Relaxed point defects in Bi2ZrO5 (Pnma)

Each is one defect in a periodic cell, named by the atoms that it adds and removes. Nearby atoms may have rearranged, and its site needn't be the most stable one. Unless it was free, the lattice is the bulk crystal's, which may come from another functional.

One interstitial N atom (Bi32NO80Zr16, charge +3), loosely relaxed in r2SCAN:
129
Lattice="0 0 -12.5603 9.943 6.8454 -6.2801 9.943 -6.8454 -6.2801" pbc="T T T"
Bi 16.669 0.026 -22.094
O 14.876 1.694 -21.422
O 19.032 -0.233 -21.011
O 14.074 -3.256 -19.799
O 16.706 -1.665 -19.773
O 14.056 -0.25 -19.789
O 16.981 1.658 -19.849
O 14.032 3.601 -19.752
Zr 14.862 1.667 -19.214
Bi 18.172 -0.029 -18.925
Bi 11.714 -0.12 -18.803
Bi 11.69 -3.524 -18.697
Bi 11.713 3.362 -18.739
Zr 14.905 -1.727 -18.465
O 10.045 -1.801 -18.323
O 10.028 5.165 -18.298
O 13.047 1.652 -17.987
O 15.732 0.164 -17.854
O 12.881 -1.756 -17.776
O 10.812 0.17 -16.768
O 7.914 -1.681 -16.734
O 8.096 1.698 -16.729
O 10.817 3.231 -16.715
O 7.904 5.092 -16.719
O 8.125 -5.161 -16.594
O 10.811 -3.643 -16.617
O 15.007 -1.794 -16.168
Zr 9.968 -1.724 -16.105
Zr 9.972 5.143 -16.092
Bi 6.606 0.049 -15.895
Bi 6.626 3.444 -15.88
Bi 6.73 -3.382 -15.844
Bi 16.662 -0.002 -15.789
Bi 13.111 -3.367 -15.56
Bi 13.147 0.079 -15.596
Zr 9.885 1.694 -15.623
Bi 13.134 3.472 -15.529
Zr 9.901 -5.145 -15.323
O 4.911 1.675 -15.174
O 14.791 1.739 -15.123
O 11.766 -1.65 -14.818
O 11.773 5.154 -14.833
O 9.068 -3.226 -14.736
O 19.037 -0.181 -14.742
O 9.224 -0.111 -14.741
O 9.202 3.482 -14.706
O 11.961 -5.138 -14.621
O 11.865 1.688 -14.638
O 6.673 -1.925 -13.56
O 7.059 1.666 -13.56
O 16.979 1.723 -13.629
O 14.02 -3.188 -13.501
O 16.717 -1.755 -13.532
O 4.101 -0.23 -13.526
O 14 -0.19 -13.505
O 14 3.653 -13.494
O 9.831 -5.153 -13.071
Zr 4.962 1.666 -12.953
Bi 7.992 -0.332 -12.867
Zr 14.907 1.736 -12.925
Bi 8.068 3.543 -12.774
Bi 18.189 0.101 -12.666
Bi 8.214 -3.574 -12.643
Bi 1.742 -0.08 -12.482
Bi 11.773 -0.044 -12.476
Bi 11.654 -3.421 -12.431
Bi 11.722 3.478 -12.371
O 9.786 1.731 -12.29
Zr 4.936 -1.76 -12.173
Zr 14.944 -1.697 -12.209
O 10.028 -1.628 -11.967
O 10.022 5.068 -11.959
O 5.878 0.109 -11.655
O 3.169 1.649 -11.667
O 13.13 1.714 -11.666
O 5.794 -3.668 -11.582
O 15.776 0.203 -11.624
O 5.853 3.215 -11.621
O 2.921 -1.709 -11.492
O 12.869 -1.697 -11.514
N 9.153 1.131 -11.341
O 7.853 -1.718 -10.459
O 8.527 1.953 -10.545
O 10.795 -3.611 -10.384
O 0.87 0.204 -10.363
O 7.868 5.145 -10.425
O 8.102 -5.155 -10.343
O 11.018 0.219 -10.238
O 10.995 3.258 -10.246
O 15.013 -1.739 -9.972
O 5.051 -1.721 -9.898
Zr 9.971 -1.66 -9.822
Zr 9.972 5.127 -9.787
Bi 6.68 -3.519 -9.543
Bi 6.559 3.498 -9.498
Bi 6.598 -0.205 -9.443
Bi 13.244 0.011 -9.355
Bi 13.152 -3.387 -9.286
Bi 3.171 0.074 -9.345
Bi 13.247 3.481 -9.293
Zr 9.927 -5.119 -9.056
Zr 10.156 1.743 -8.862
O 4.86 1.776 -8.877
O 9.093 -3.19 -8.511
O 11.807 -1.731 -8.545
O 9.085 -0.089 -8.535
O 9.157 3.594 -8.462
O 11.814 5.19 -8.518
O 11.975 -5.126 -8.369
O 12.134 1.735 -8.285
O 6.765 -1.568 -7.308
O 4.094 -0.176 -7.252
O 7.034 1.744 -7.329
O 9.817 -5.079 -6.803
O 9.939 1.71 -6.753
Zr 4.927 1.74 -6.705
Bi 8.252 -3.325 -6.462
Bi 8.211 0.107 -6.415
Bi 8.214 3.517 -6.428
Bi 1.732 0.029 -6.185
Zr 4.992 -1.681 -5.946
O 5.845 -3.564 -5.388
O 5.827 0.24 -5.365
O 3.093 1.716 -5.448
O 5.82 3.233 -5.358
O 2.933 -1.697 -5.239
O 0.852 0.216 -4.099
O 5.086 -1.661 -3.713
Bi 3.201 0.027 -3.044

One interstitial N atom (Bi32NO80Zr16, charge -2, atomic moments summing to 0.8 μB), loosely relaxed in r2SCAN:
129
Lattice="0 0 -12.5603 9.943 6.8454 -6.2801 9.943 -6.8454 -6.2801" pbc="T T T"
Bi 16.647 -0.061 -22.007
O 14.844 1.733 -21.467
O 19.052 -0.206 -20.984
O 14.159 -3.124 -19.912
O 14.109 -0.206 -19.854
O 16.968 1.717 -19.866
O 14.081 3.608 -19.801
O 16.826 -1.616 -19.727
Zr 14.891 1.685 -19.233
Bi 18.178 0.036 -18.891
Bi 11.594 -0.086 -18.824
Bi 11.672 3.279 -18.715
Bi 11.886 -3.549 -18.541
Zr 14.909 -1.751 -18.44
O 10.024 -1.727 -18.29
O 9.951 4.988 -18.293
O 13.067 1.657 -17.993
O 15.733 0.184 -17.851
O 12.848 -1.485 -17.778
N 13.859 -3.905 -17.522
O 7.876 -1.704 -16.734
O 10.743 0.254 -16.716
O 7.872 5.149 -16.711
O 8.109 -5.166 -16.572
O 10.828 -3.597 -16.574
O 10.82 3.193 -16.645
O 8.057 1.688 -16.53
O 14.993 -1.783 -16.213
Zr 9.948 -1.68 -16.063
Zr 9.946 5.117 -16.099
Bi 6.693 -3.487 -15.875
Bi 16.605 -0.028 -15.771
Bi 6.673 3.348 -15.774
Bi 6.71 -0.054 -15.699
Bi 13.116 0.042 -15.67
Bi 13.188 3.476 -15.591
Bi 13.253 -3.371 -15.448
Zr 9.922 -5.153 -15.313
Zr 9.907 1.698 -15.325
O 4.882 1.758 -15.193
O 14.872 1.751 -15.19
O 11.797 5.167 -14.881
O 8.992 -0.2 -14.763
O 9.106 3.612 -14.787
O 11.959 -5.257 -14.694
O 9.077 -3.221 -14.747
O 11.62 -1.382 -14.739
O 19.065 -0.206 -14.713
O 12.008 1.728 -14.677
O 4.279 -0.26 -13.625
O 7.026 1.697 -13.599
O 16.972 1.719 -13.605
O 14.07 -0.19 -13.516
O 14.065 3.644 -13.537
O 6.824 -1.69 -13.402
O 16.754 -1.651 -13.4
O 14.179 -3.214 -13.348
O 9.884 -5.095 -13.091
O 9.885 1.648 -13.137
Zr 14.891 1.718 -12.957
Zr 4.925 1.742 -12.78
Bi 8.2 -3.369 -12.698
Bi 8.239 3.504 -12.698
Bi 1.539 -0.213 -12.629
Bi 8.216 0.081 -12.618
Bi 18.08 0.1 -12.596
Bi 11.683 -0.049 -12.545
Bi 11.646 -3.454 -12.406
Bi 11.688 3.384 -12.428
Zr 4.972 -1.699 -12.207
Zr 14.953 -1.697 -12.133
O 10.038 -1.705 -12.045
O 10.034 5.188 -12.026
O 2.961 1.205 -11.889
O 13.092 1.759 -11.704
O 6.193 3.333 -11.733
O 5.821 -3.634 -11.606
O 2.889 -1.734 -11.59
O 15.797 0.249 -11.584
O 12.853 -1.703 -11.514
O 5.804 0.24 -11.546
O 0.76 0.16 -10.463
O 7.908 5.164 -10.451
O 10.758 -3.61 -10.397
O 7.893 -1.663 -10.443
O 10.75 0.23 -10.384
O 10.771 3.233 -10.393
O 8.103 1.658 -10.281
O 8.065 -5.164 -10.246
O 5.042 -1.721 -9.972
O 14.983 -1.675 -9.944
Zr 9.971 -1.663 -9.809
Zr 9.978 5.178 -9.813
Bi 6.754 3.398 -9.576
Bi 6.674 -3.476 -9.545
Bi 6.697 -0.058 -9.464
Bi 3.212 0.039 -9.416
Bi 13.189 0.042 -9.355
Bi 13.204 -3.374 -9.3
Bi 13.202 3.476 -9.304
Zr 9.929 -5.144 -9.024
Zr 9.913 1.714 -9.037
O 4.816 1.785 -8.803
O 11.791 -1.652 -8.576
O 11.794 5.149 -8.572
O 9.104 -3.194 -8.486
O 9.052 3.642 -8.494
O 12.005 -5.12 -8.407
O 9.094 -0.195 -8.417
O 11.988 1.728 -8.394
O 7.002 1.687 -7.313
O 4.128 -0.212 -7.242
O 6.833 -1.641 -7.142
O 9.844 -5.104 -6.828
O 9.834 1.777 -6.819
Zr 4.955 1.7 -6.614
Bi 8.346 -3.337 -6.431
Bi 8.208 3.497 -6.404
Bi 8.169 0.064 -6.317
Bi 1.753 -0.021 -6.218
Zr 5.006 -1.695 -5.904
O 5.821 -3.621 -5.353
O 3.113 1.688 -5.403
O 2.918 -1.735 -5.258
O 5.825 0.202 -5.28
O 5.872 3.218 -5.252
O 0.83 0.237 -4.112
O 5.036 -1.746 -3.683
Bi 3.317 0.074 -3.043

One interstitial N atom (Bi32NO80Zr16, charge +2, atomic moments summing to 0.8 μB), loosely relaxed in r2SCAN:
129
Lattice="0 0 -12.5603 9.943 6.8454 -6.2801 9.943 -6.8454 -6.2801" pbc="T T T"
Bi 16.67 0.023 -22.078
O 14.877 1.717 -21.408
O 19.036 -0.236 -21.009
O 14.089 -3.259 -19.807
O 16.709 -1.662 -19.762
O 14.064 -0.243 -19.776
O 16.986 1.662 -19.848
O 14.006 3.596 -19.747
Zr 14.867 1.675 -19.212
Bi 18.16 -0.033 -18.916
Bi 11.717 -0.102 -18.809
Bi 11.716 3.371 -18.766
Bi 11.684 -3.51 -18.715
Zr 14.913 -1.722 -18.464
O 10.046 -1.8 -18.332
O 10.016 5.173 -18.298
O 13.041 1.661 -18.001
O 15.748 0.167 -17.851
O 12.882 -1.755 -17.787
O 10.823 0.172 -16.784
O 7.915 -1.681 -16.743
O 8.106 1.688 -16.745
O 10.816 3.233 -16.731
O 7.905 5.101 -16.706
O 8.124 -5.168 -16.581
O 10.811 -3.646 -16.627
O 15.007 -1.782 -16.183
Zr 9.971 -1.716 -16.116
Zr 9.975 5.141 -16.092
Bi 6.618 0.043 -15.901
Bi 6.63 3.436 -15.881
Bi 6.729 -3.379 -15.834
Bi 16.659 -0.029 -15.776
Bi 13.111 -3.374 -15.587
Bi 13.148 0.066 -15.566
Zr 9.894 1.694 -15.627
Bi 13.139 3.46 -15.535
Zr 9.902 -5.145 -15.321
O 4.914 1.673 -15.187
O 14.786 1.745 -15.123
O 11.773 -1.674 -14.842
O 9.247 -0.11 -14.773
O 11.776 5.157 -14.841
O 9.068 -3.221 -14.743
O 19.043 -0.172 -14.728
O 9.215 3.475 -14.707
O 11.972 -5.137 -14.634
O 11.864 1.697 -14.642
O 6.654 -1.957 -13.555
O 7.047 1.676 -13.576
O 16.971 1.729 -13.617
O 14.037 -3.186 -13.524
O 16.745 -1.709 -13.482
O 4.103 -0.232 -13.537
O 14.026 -0.186 -13.504
O 13.999 3.651 -13.499
O 9.84 -5.149 -13.081
Zr 4.961 1.663 -12.965
Bi 8.016 -0.296 -12.865
Zr 14.899 1.739 -12.918
Bi 8.095 3.506 -12.759
Bi 8.205 -3.553 -12.658
Bi 18.18 0.108 -12.647
Bi 1.741 -0.072 -12.489
Bi 11.666 -3.415 -12.44
Bi 11.71 -0.017 -12.408
Bi 11.681 3.46 -12.368
Zr 4.949 -1.766 -12.188
Zr 14.943 -1.692 -12.205
O 9.74 1.69 -12.241
O 10.037 -1.615 -11.959
O 10.028 5.081 -11.954
O 5.879 0.107 -11.668
O 3.167 1.646 -11.68
O 5.788 -3.68 -11.578
O 15.769 0.211 -11.603
O 13.128 1.731 -11.643
O 5.846 3.206 -11.614
O 2.916 -1.708 -11.507
O 12.878 -1.703 -11.516
N 9.02 1.136 -11.229
O 7.855 -1.748 -10.466
O 10.796 -3.615 -10.39
O 0.871 0.203 -10.363
O 8.451 2.084 -10.43
O 7.874 5.152 -10.416
O 8.102 -5.164 -10.328
O 11.084 0.168 -10.221
O 11.001 3.271 -10.246
O 15.028 -1.755 -9.968
O 5.053 -1.722 -9.911
Zr 9.973 -1.665 -9.819
Zr 9.975 5.137 -9.772
Bi 6.678 -3.541 -9.542
Bi 6.613 -0.218 -9.461
Bi 6.549 3.462 -9.515
Bi 3.179 0.066 -9.355
Bi 13.156 -3.41 -9.297
Bi 13.241 -0.017 -9.343
Bi 13.241 3.444 -9.308
Zr 9.926 -5.119 -9.052
Zr 10.116 1.741 -8.922
O 4.88 1.762 -8.896
O 9.087 -0.108 -8.551
O 9.096 -3.19 -8.507
O 11.821 -1.76 -8.527
O 11.817 5.202 -8.514
O 11.981 -5.133 -8.372
O 9.205 3.638 -8.42
O 12.119 1.732 -8.312
O 6.76 -1.58 -7.316
O 4.098 -0.175 -7.262
O 7.04 1.75 -7.339
O 9.823 -5.065 -6.804
O 9.924 1.692 -6.789
Zr 4.933 1.742 -6.714
Bi 8.243 -3.311 -6.462
Bi 8.219 0.125 -6.418
Bi 8.236 3.534 -6.426
Bi 1.724 0.023 -6.186
Zr 4.984 -1.682 -5.951
O 3.095 1.726 -5.464
O 5.836 -3.56 -5.383
O 5.83 0.242 -5.372
O 5.813 3.229 -5.361
O 2.926 -1.703 -5.251
O 0.852 0.223 -4.1
O 5.09 -1.651 -3.718
Bi 3.205 0.003 -3.052

One interstitial N atom (Bi64NO160Zr32, atomic moments summing to 0.8 μB), loosely relaxed in r2SCAN:
257
Lattice="-9.943 0 12.5603 9.943 0 12.5603 -9.943 13.6908 0" pbc="T T T"
O -6.829 8.557 0.853
O -2.067 5.137 2.108
O 0.837 0.206 2.18
O -1.861 1.712 2.287
O -4.903 5.137 2.615
Zr -9.932 11.977 2.75
Bi -3.257 3.413 3.037
Bi -3.247 6.838 3.031
Bi -6.697 6.837 3.255
Bi -6.731 10.263 3.252
Zr -0.036 1.712 3.527
O -5.055 8.585 3.694
O -8.122 11.977 3.99
O -0.858 3.629 4.101
O -10.803 10.47 4.1
O -10.802 13.484 4.101
O 2.033 1.713 4.176
O -7.91 8.549 4.176
O -2.917 1.715 5.244
O -5.823 3.625 5.324
O -5.834 6.633 5.324
O -2.921 8.59 5.289
O -3.137 5.124 5.422
O -5.971 10.439 5.362
O -5.97 13.512 5.363
O -0.09 1.717 5.749
O -10.034 8.548 5.748
Zr -4.983 1.718 5.887
Zr -5.001 8.557 5.911
Bi -1.726 3.411 6.179
Bi -1.768 6.804 6.172
Bi -11.662 10.279 6.177
Bi -11.662 13.68 6.178
Bi 1.716 0.012 6.394
Bi 1.715 3.411 6.389
Bi -8.225 6.846 6.387
Bi -8.228 10.244 6.396
Zr -4.969 5.125 6.678
Zr -5.048 11.976 6.66
O 0.056 5.152 6.818
O -9.907 11.975 6.82
O -6.816 1.695 7.131
O -4.123 0.204 7.238
O 3.074 1.741 7.155
O -4.131 3.212 7.244
O -4.136 7.034 7.246
O -6.869 8.517 7.153
O -7.035 5.139 7.328
O -4.292 10.021 7.295
O -7.087 11.976 7.39
O -2.068 5.136 8.384
O -12.01 11.976 8.39
O 0.831 0.204 8.481
O 0.828 3.218 8.458
O -9.116 7.041 8.456
O 0.855 7.046 8.468
O -9.111 10.057 8.483
O -2.029 11.976 8.46
O -1.858 1.708 8.564
O -11.801 8.549 8.564
O -1.849 8.538 8.562
O -4.908 5.123 8.896
O -14.839 11.975 8.889
O -4.902 11.974 8.95
Zr -9.933 5.126 9.034
Zr 0.012 5.134 9.035
Zr -9.928 11.976 9.033
Bi -3.247 -0.001 9.319
Bi -3.257 3.412 9.32
Bi -3.251 6.843 9.323
Bi -13.191 10.253 9.317
Bi -3.294 10.264 9.288
Bi -3.294 13.671 9.291
Bi -6.696 -0.001 9.537
Bi -6.707 3.44 9.539
Bi 3.239 3.418 9.528
Bi -6.707 6.849 9.525
Bi -6.715 10.276 9.542
Bi -6.714 13.684 9.539
Zr -0.033 1.71 9.812
Zr -9.977 8.55 9.812
Zr -0.02 8.553 9.814
O -5.053 1.712 9.958
O 4.881 1.712 9.973
O -5.059 8.557 9.971
O -8.102 5.136 10.279
O 1.841 5.129 10.28
O -8.109 11.979 10.3
O -10.801 3.626 10.382
O -0.859 3.63 10.381
O -10.801 6.629 10.381
O -0.858 6.634 10.383
O -10.812 10.47 10.384
O -0.804 10.46 10.41
O -10.812 13.481 10.385
O -7.893 1.706 10.463
O 2.041 1.716 10.463
O -7.902 8.545 10.463
O 2.051 8.554 10.465
O -2.919 1.715 11.517
O 7.018 1.716 11.53
O -12.862 8.548 11.517
O -2.926 8.548 11.529
O -5.827 3.633 11.604
O 4.107 3.627 11.611
O -5.834 6.637 11.608
O 4.117 6.63 11.605
O -15.775 10.468 11.596
O -5.837 10.471 11.615
O -15.774 13.486 11.595
O -5.835 13.484 11.613
O -3.136 5.133 11.705
O -13.069 11.977 11.705
O -3.129 11.979 11.707
O -10.023 1.732 12.041
O -0.083 1.709 12.028
O -0.08 8.53 12.041
O -10.026 8.553 12.028
Zr -5 1.713 12.171
Zr 4.94 1.71 12.18
Zr -14.942 8.55 12.17
Zr -5.003 8.553 12.179
Bi -1.731 10.27 12.441
Bi -1.73 13.686 12.443
Bi -11.674 3.424 12.455
Bi -1.729 3.425 12.454
Bi -11.673 6.838 12.454
Bi -1.731 6.84 12.456
Bi -11.676 10.271 12.452
Bi -11.676 13.684 12.453
Bi -8.233 0.001 12.664
Bi -8.227 3.409 12.677
Bi 1.725 3.418 12.667
Bi -8.218 6.844 12.667
Bi 1.717 6.852 12.676
Bi -8.235 10.265 12.673
Bi 1.709 10.261 12.665
Bi -8.234 13.687 12.671
Zr -14.911 11.977 12.938
Zr -4.957 5.134 12.951
Zr 4.986 5.13 12.952
Zr -4.958 11.977 12.951
O -9.876 5.134 13.103
O 0.065 5.129 13.102
O -9.877 11.977 13.1
O 0.062 11.977 13.099
O -6.829 1.705 13.413
O 3.109 1.708 13.424
O -6.834 8.554 13.424
O -4.127 0.215 13.492
O 5.809 0.204 13.525
O -4.13 3.213 13.526
O 5.805 3.215 13.53
O -4.139 7.049 13.53
O -14.073 7.051 13.526
O -14.07 10.048 13.491
O -4.135 10.06 13.524
O -7.031 5.133 13.608
O 2.912 5.129 13.608
O -16.995 11.977 13.579
O -7.037 11.977 13.606
O 0.833 0.199 14.749
O -9.104 3.214 14.744
O 0.855 3.216 14.748
O -2.068 5.126 14.666
O -9.089 7.047 14.748
O 0.838 7.049 14.743
O 0.837 10.057 14.74
O -11.984 11.976 14.692
O -2.066 11.977 14.663
O -1.828 1.74 14.836
O -11.77 8.522 14.835
O -1.861 8.551 14.846
O -9.11 10.064 14.75
O -14.847 11.976 15.098
O -4.902 5.127 15.175
O -4.909 11.977 15.172
Zr -9.927 5.131 15.313
Zr 0.017 5.133 15.313
Zr -9.932 11.978 15.341
Bi -3.263 0.027 15.56
Bi 6.695 0.001 15.59
Bi -3.248 3.427 15.589
Bi -3.257 6.85 15.598
Bi -13.204 10.237 15.559
Bi -3.248 10.262 15.589
Bi -6.73 0.001 15.812
Bi -6.697 3.429 15.818
Bi 3.24 3.423 15.811
Bi -6.702 6.843 15.809
Bi -6.697 10.271 15.793
Bi -6.696 13.686 15.79
Zr -0.023 1.721 16.078
Zr -9.965 8.541 16.079
Zr -0.036 8.551 16.086
O 4.899 1.702 16.238
O -5.044 8.558 16.238
O -5.053 1.674 16.255
O 1.849 5.132 16.55
O -8.093 5.131 16.55
O -8.078 11.978 16.557
O 2.058 1.7 16.736
O -0.859 3.636 16.658
O -10.8 6.628 16.661
O -0.858 6.635 16.661
O -7.884 8.562 16.736
O -10.78 10.457 16.712
O -10.777 13.498 16.714
O -13.682 11.974 17.414
O -2.918 8.547 17.803
O -2.92 1.666 17.853
O -5.832 3.628 17.885
O -5.824 6.636 17.883
O -5.832 10.469 17.889
O -5.835 13.483 17.888
O -3.138 5.142 17.982
O -3.124 11.977 17.99
O -0.034 1.765 18.307
O -9.976 8.504 18.308
Zr -4.983 8.542 18.448
Zr -5.002 1.703 18.473
N -12.881 11.98 18.496
Bi -1.764 3.468 18.728
Bi -1.726 6.859 18.739
Bi -1.525 0.101 18.838
Bi -11.466 10.174 18.836
Bi 1.82 -0.001 18.935
Bi -8.126 10.256 18.939
Bi 1.702 3.422 18.955
Bi -8.241 6.834 18.954
Zr -4.969 5.136 19.239
Zr -4.919 11.976 19.24
O 0.054 5.103 19.376
O -9.889 11.968 19.38
O -6.815 8.56 19.693
O -4.138 3.225 19.806
O -4.129 7.048 19.805
O -4.122 10.056 19.798
O -4.294 0.238 19.858
O -7.035 5.123 19.887
O -7.007 11.976 19.882
O -2.068 5.123 20.944
O 0.837 0.204 21.005
O 0.856 3.214 21.029
O -9.102 10.053 21.009
O -1.847 1.718 21.121
O -4.909 5.136 21.456
Zr -9.912 11.974 21.616
Bi -3.251 3.403 21.88
Bi -3.256 6.837 21.883
Bi -6.706 6.826 22.096
Bi -6.696 10.265 22.1
Zr -0.02 1.706 22.373
O -5.052 8.551 22.518
O -8.082 11.977 22.842
O -10.748 13.49 22.97
O -3.135 5.131 24.266

One interstitial Co atom (Bi32CoO80Zr16, charge +3, atomic moments summing to 3.8 μB), loosely relaxed in r2SCAN:
129
Lattice="0 0 -12.5603 9.943 6.8454 -6.2801 9.943 -6.8454 -6.2801" pbc="T T T"
Bi 16.673 -0.014 -22.103
O 14.849 1.701 -21.448
O 19.049 -0.226 -21.013
O 16.972 1.69 -19.87
O 14.065 -3.241 -19.779
O 16.732 -1.701 -19.755
O 14.076 -0.238 -19.834
O 14.077 3.627 -19.815
Zr 14.89 1.69 -19.226
Bi 18.207 0.005 -18.945
Bi 11.651 -0.067 -18.755
Bi 11.685 -3.489 -18.695
Bi 11.671 3.386 -18.717
Zr 14.898 -1.723 -18.449
O 10.031 -1.754 -18.287
O 10.033 5.122 -18.28
O 13.068 1.672 -17.983
O 15.717 0.18 -17.869
O 12.872 -1.718 -17.783
O 7.896 -1.71 -16.726
O 10.798 0.19 -16.676
O 7.893 5.109 -16.733
O 8.134 -5.155 -16.586
O 10.823 -3.643 -16.628
O 8.076 1.687 -16.551
O 10.809 3.204 -16.65
O 15 -1.773 -16.211
Zr 9.974 -1.727 -16.083
Zr 9.967 5.118 -16.082
Bi 6.742 -3.456 -15.838
Bi 6.661 -0.013 -15.794
Bi 16.666 0.011 -15.82
Bi 6.666 3.382 -15.826
Bi 13.214 0.035 -15.703
Bi 13.214 3.436 -15.652
Bi 13.18 -3.4 -15.557
Zr 9.921 1.695 -15.383
Zr 9.936 -5.15 -15.323
O 4.899 1.7 -15.172
O 14.87 1.726 -15.185
O 11.815 -1.646 -14.829
O 19.034 -0.203 -14.769
O 11.805 5.083 -14.811
O 9.104 -3.243 -14.73
O 9.128 -0.207 -14.729
O 12.018 1.691 -14.706
O 9.105 3.586 -14.743
O 11.991 -5.142 -14.625
O 14.051 -0.211 -13.551
O 7.038 1.715 -13.606
O 17.002 1.714 -13.644
O 14.079 -3.216 -13.508
O 6.808 -1.764 -13.457
O 4.129 -0.221 -13.518
O 14.044 3.646 -13.54
O 16.76 -1.721 -13.444
O 9.85 -5.164 -13.067
O 10.034 1.702 -13.077
Zr 4.968 1.688 -12.953
Zr 14.922 1.718 -12.967
Bi 8.043 3.554 -12.762
Bi 8.255 -3.521 -12.657
Bi 8.115 -0.232 -12.731
Bi 11.857 -0.07 -12.651
Bi 18.172 0.046 -12.684
Bi 11.819 3.532 -12.607
Bi 11.681 -3.427 -12.423
Bi 1.74 -0.037 -12.43
Zr 4.966 -1.724 -12.165
Zr 14.96 -1.705 -12.184
O 10.002 -1.716 -12.03
O 10.038 5.174 -12.015
O 13.074 1.711 -11.812
O 3.145 1.672 -11.681
O 5.791 -3.634 -11.595
O 5.878 0.173 -11.619
O 15.789 0.214 -11.633
O 5.896 3.225 -11.621
O 2.936 -1.719 -11.498
O 12.876 -1.716 -11.536
Co 9.563 1.71 -11.366
O 7.884 -1.655 -10.469
O 10.609 3.093 -10.452
O 7.887 5.09 -10.462
O 10.809 -3.615 -10.371
O 0.881 0.187 -10.361
O 10.606 0.341 -10.438
O 8.101 -5.147 -10.326
O 8.177 1.707 -10.19
O 14.978 -1.668 -9.957
O 5.063 -1.693 -9.926
Zr 9.959 -1.686 -9.814
Zr 9.962 5.128 -9.811
Bi 6.709 -3.464 -9.549
Bi 6.64 -0.069 -9.474
Bi 6.643 3.465 -9.485
Bi 13.176 -3.42 -9.297
Bi 3.229 0.019 -9.285
Bi 13.255 -0.009 -9.336
Bi 13.262 3.435 -9.314
Zr 9.938 -5.13 -9.036
O 4.901 1.72 -8.888
Zr 9.985 1.711 -8.711
O 11.787 -1.648 -8.628
O 11.79 5.079 -8.631
O 9.088 -3.202 -8.505
O 12.002 -5.127 -8.373
O 9.151 -0.194 -8.354
O 9.151 3.628 -8.373
O 12.013 1.717 -8.337
O 7.047 1.713 -7.283
O 6.814 -1.656 -7.163
O 4.147 -0.193 -7.226
O 9.873 -5.115 -6.819
Zr 4.96 1.717 -6.662
O 9.911 1.723 -6.615
Bi 8.24 -3.384 -6.431
Bi 8.178 0.013 -6.306
Bi 8.2 3.489 -6.335
Bi 1.734 0.034 -6.145
Zr 5.015 -1.703 -5.897
O 5.841 -3.624 -5.359
O 3.141 1.731 -5.388
O 5.824 0.204 -5.291
O 5.82 3.23 -5.314
O 2.94 -1.702 -5.246
O 0.872 0.218 -4.08
O 5.041 -1.747 -3.664
Bi 3.229 0 -3.032
